Relaxed structures from a DFT study of the aqueous cleavage of the Si-N bond of Si(NH2)3-N(SiH3)2 (a cluster model of silicon nitride) by H3PO4 with H3O⁺; 3 further explicit waters, its parts already together

They can include metastable forms and fragments. Learned potentials proposed many of the starting structures.

The reactants' complex (24 H, 4 N, 8 O, 1 P and 3 Si atoms, charge +1, singlet), relaxed in B3LYP-D4 in a continuum of water:
40
pbc="F F F"
N -0.724 -2.322 1.005
Si -2.052 -1.144 0.643
N -3.394 -1.266 1.629
N -1.215 0.386 1.121
N -2.4 -1.193 -1.006
Si -1.59 -2.141 -2.255
Si -3.74 -0.184 -1.577
O 2.57 -0.12 1.001
P 1.892 -0.328 -0.436
O 3.043 -0.156 -1.511
O 1.422 -1.754 -0.484
O 0.824 0.733 -0.631
O 0.596 -0.722 2.995
O 3.168 2.368 1.616
O 3.801 2.311 -2.009
O 1.718 3.26 -0.523
H -1.016 -3.304 0.916
H -0.377 -2.184 1.972
H -4.136 -1.941 1.451
H -3.41 -0.922 2.588
H -0.45 0.632 0.418
H -1.852 1.19 1.189
H -0.592 -1.326 -2.981
H -2.639 -2.581 -3.204
H -0.949 -3.317 -1.631
H -3.816 1.021 -0.72
H -3.436 0.194 -2.976
H -5.021 -0.924 -1.525
H 2.832 0.831 1.222
H 3.333 0.792 -1.71
H 0.147 -2.176 0.389
H 1.394 -0.534 2.455
H -0.72 0.284 2.031
H 0.863 -0.604 3.918
H 4.106 2.574 1.482
H 2.689 2.866 0.911
H 3.076 2.832 -1.587
H 3.754 2.521 -2.955
H 1.057 3.957 -0.643
H 1.246 2.388 -0.588

The products' complex (24 H, 4 N, 8 O, 1 P and 3 Si atoms, charge +1, singlet), relaxed in B3LYP-D4 in a continuum of water:
40
pbc="F F F"
N -0.883 -2.975 -0.612
Si -0.869 -1.059 -0.796
N 0.177 -1.238 -2.323
N -0.829 0.833 -1.058
N -1.258 2.194 1.644
Si -1.247 3.88 1.232
Si -2.442 1.343 2.584
O -0.04 -0.947 0.608
P 1.233 -0.618 1.527
O 1.083 -1.357 2.81
O 1.394 0.879 1.574
O 2.448 -1.281 0.715
O -2.501 -0.969 -0.938
O 1.843 -3.807 -0.361
O 1.825 2.127 -0.743
O 2.705 -0.188 -1.689
H -1.344 -3.477 -1.38
H 0.082 -3.366 -0.523
H 0.301 -2.199 -2.663
H -0.199 -0.706 -3.119
H -1.228 1.299 -0.222
H 0.108 1.254 -1.165
H -2.639 4.382 1.319
H -0.386 4.685 2.138
H -0.741 4.067 -0.152
H -3.763 1.968 2.334
H -2.169 1.385 4.047
H -2.477 -0.082 2.176
H 1.149 -0.862 -2.163
H 2.198 3.018 -0.685
H -1.391 1.139 -1.859
H 2.649 -0.856 -0.171
H -0.312 1.777 1.693
H -1.375 -3.248 0.246
H 2.001 -4.537 0.257
H 2.158 -3.004 0.105
H 1.734 1.783 0.186
H -3.049 -1.764 -0.854
H 2.545 0.771 -1.487
H 3.506 -0.244 -2.231

An intermediate (24 H, 4 N, 8 O, 1 P and 3 Si atoms, charge +1, singlet), relaxed in B3LYP-D4 in a continuum of water:
40
pbc="F F F"
N 0.586 -1.25 -2.62
Si -0.609 -0.338 -1.361
N -1.839 0.328 -0.002
N -1.735 -1.985 -1.447
N 0.448 1.121 -1.317
Si -0.12 2.549 -2.113
Si 1.954 1.11 -0.47
O 0.326 -1.076 -0.039
P 0.426 -2.311 0.89
O -0.495 -2.019 2.14
O 0.018 -3.586 0.246
O 1.914 -2.379 1.386
O -1.531 0.299 -2.668
O 2.566 -0.607 3.159
O -0.776 2.397 1.827
O -0.036 0.264 3.353
H 1.555 -1.224 -2.289
H 0.383 -2.236 -2.812
H -2.697 0.726 -0.395
H -2.129 -0.376 0.683
H -1.287 -2.804 -1.005
H -2.652 -1.883 -1.001
H -0.056 2.512 -3.598
H 0.756 3.68 -1.695
H -1.497 2.938 -1.713
H 2.794 -0.063 -0.832
H 2.732 2.317 -0.863
H 1.835 1.15 1.008
H -1.395 1.082 0.547
H -0.052 3.005 1.608
H -1.933 -2.236 -2.42
H 2.207 -1.67 2.058
H -2.488 0.167 -2.675
H 0.569 -0.769 -3.524
H 1.69 -0.173 3.296
H -1.471 2.958 2.204
H -0.302 1.069 2.84
H -0.432 0.359 4.233
H 3.133 0.084 2.781
H -0.358 -1.132 2.6

An intermediate (24 H, 4 N, 8 O, 1 P and 3 Si atoms, charge +1, singlet), relaxed in B3LYP-D4 in a continuum of water:
40
pbc="F F F"
N -2.099 -0.324 -0.366
Si -0.18 -0.386 -0.776
N 1.741 -0.177 -1.081
N -0.474 0.689 -2.082
N -0.159 -2.116 -0.992
Si 0.309 -3.146 0.334
Si -0.546 -2.739 -2.572
O -0.84 2.109 1.773
P -0.11 0.856 2.107
O -0.83 -0.08 3.139
O 0.147 -0.015 0.831
O 1.268 1.057 2.805
O -0.292 3.286 -0.668
O 2.881 2.818 1.945
O -2.835 -1.5 2.249
O 2.352 2.697 -0.677
H -2.675 -0.686 -1.132
H -2.432 0.63 -0.185
H 2.036 -0.492 -2.011
H 2.051 0.808 -0.983
H 0.244 0.905 -2.77
H -0.481 2.504 -1.231
H 1.626 -2.73 0.88
H 0.41 -4.538 -0.161
H -0.675 -3.101 1.442
H 0.467 -2.331 -3.579
H -0.598 -4.217 -2.51
H -1.863 -2.221 -3.024
H 2.287 -0.721 -0.407
H -1.624 -0.608 2.807
H -1.401 0.798 -2.489
H 1.412 3.02 -0.721
H -0.517 2.969 0.238
H -2.349 -0.874 0.471
H 2.662 3.707 2.267
H 1.891 1.8 2.448
H -3.709 -1.292 2.616
H -2.701 -2.449 2.408
H 2.749 2.85 0.958
H 2.854 3.24 -1.303

An intermediate (24 H, 4 N, 8 O, 1 P and 3 Si atoms, charge +1, singlet), relaxed in B3LYP-D4 in a continuum of water:
40
pbc="F F F"
N 1.505 -0.84 -0.01
Si 0.347 0.563 -0.673
N -0.081 0.963 1.076
N -1.051 1.857 -1.156
N 1.601 1.438 -1.465
Si 1.787 1.258 -3.201
Si 2.757 2.45 -0.631
O -0.423 -0.578 -1.57
P -1.865 -1.251 -1.859
O -2.881 -0.502 -1.034
O -2.078 -1.323 -3.332
O -1.658 -2.732 -1.312
O -2.688 0.033 1.539
O 1.041 -0.408 3.267
O -1.377 -1.747 3.091
O -0.277 -2.937 0.932
H 0.965 -1.622 0.411
H 2.031 -1.246 -0.791
H -0.035 1.971 1.276
H 0.485 0.491 1.821
H -1.989 1.508 -0.911
H -0.94 2.786 -0.735
H 2.815 2.239 -3.621
H 2.228 -0.112 -3.556
H 0.502 1.541 -3.886
H 2.581 3.876 -0.996
H 4.143 2.044 -0.964
H 2.525 2.28 0.824
H -1.078 0.689 1.287
H 0.23 -0.962 3.342
H -1.07 2.007 -2.17
H -1.199 -2.808 -0.422
H -1.982 -1.118 2.623
H -0.702 -2.614 1.768
H 2.201 -0.547 0.683
H 1.76 -1.035 3.097
H -1.913 -2.21 3.753
H -2.862 -0.216 0.586
H -3.388 0.65 1.8
H 0.034 -3.836 1.115

An intermediate (24 H, 4 N, 8 O, 1 P and 3 Si atoms, charge +1, singlet), relaxed in B3LYP-D4 in a continuum of water:
40
pbc="F F F"
N -2.058 0.175 -0.432
Si -0.136 0.125 -0.608
N 1.771 0.352 -0.878
N -0.315 0.595 -2.507
N -0.101 -1.648 -0.879
Si 0.546 -2.625 0.417
Si -0.738 -2.545 -2.218
O -0.905 1.961 2.086
P -0.13 0.704 2.445
O -1.021 -0.271 3.334
O 0.102 -0.09 1.094
O 1.168 0.893 3.173
O -0.238 1.991 -0.349
O 3.047 1.658 1.424
O -2.986 -1.356 1.889
O 1.865 3.499 -0.199
H -2.557 -0.222 -1.233
H -2.45 1.112 -0.298
H 2.194 -0.516 -1.218
H 2.031 1.077 -1.556
H 0.355 0.114 -3.119
H -0.143 1.597 -2.643
H 1.877 -2.166 0.882
H 0.751 -3.982 -0.165
H -0.36 -2.798 1.576
H 0.292 -2.887 -3.237
H -1.364 -3.809 -1.761
H -1.785 -1.74 -2.901
H 2.267 0.61 -0.007
H -1.805 -0.656 2.852
H -1.238 0.425 -2.919
H -0.585 2.161 0.608
H 0.595 2.573 -0.408
H -2.36 -0.389 0.383
H 3.939 1.651 1.8
H 2.425 1.395 2.156
H -3.907 -1.227 2.167
H -2.867 -2.318 1.827
H 2.416 2.952 0.415
H 2.406 3.625 -0.994

An intermediate (24 H, 4 N, 8 O, 1 P and 3 Si atoms, charge +1, singlet), relaxed in B3LYP-D4 in a continuum of water:
40
pbc="F F F"
N -0.646 -2.38 -1.815
Si -0.069 -0.566 -1.381
N -1.831 -0.212 -0.664
N 1.661 -1.035 -2.128
N 0.583 1.234 -0.861
Si 0.746 2.387 -2.251
Si 1.903 1.23 0.393
O 0.494 -1.074 0.173
P 0.031 -2.099 1.303
O -1.312 -1.627 1.821
O 0.09 -3.492 0.748
O 1.152 -1.955 2.418
O -0.478 -0.001 -2.936
O 0.834 -0.02 4.194
O -1.493 2.351 0.703
O -1.471 0.789 2.93
H -0.371 -3.058 -1.079
H -1.661 -2.471 -1.924
H -2.01 0.781 -0.466
H -2.594 -0.517 -1.278
H 2.151 -1.727 -1.551
H 1.564 -1.437 -3.067
H -0.582 2.693 -2.808
H 1.696 1.82 -3.227
H 1.321 3.629 -1.685
H 2.93 0.235 0.037
H 2.516 2.577 0.33
H 1.312 1.031 1.72
H -1.951 -0.701 0.242
H -0.2 1.655 -0.299
H 2.317 -0.258 -2.25
H 1.026 -1.211 3.085
H -1.392 0.254 -3.122
H -0.258 -2.713 -2.703
H 0.624 -0.39 5.065
H -1.369 3.292 0.896
H -1.501 1.883 1.577
H -2.271 0.839 3.475
H -0.01 0.384 3.873
H -1.479 -0.121 2.514
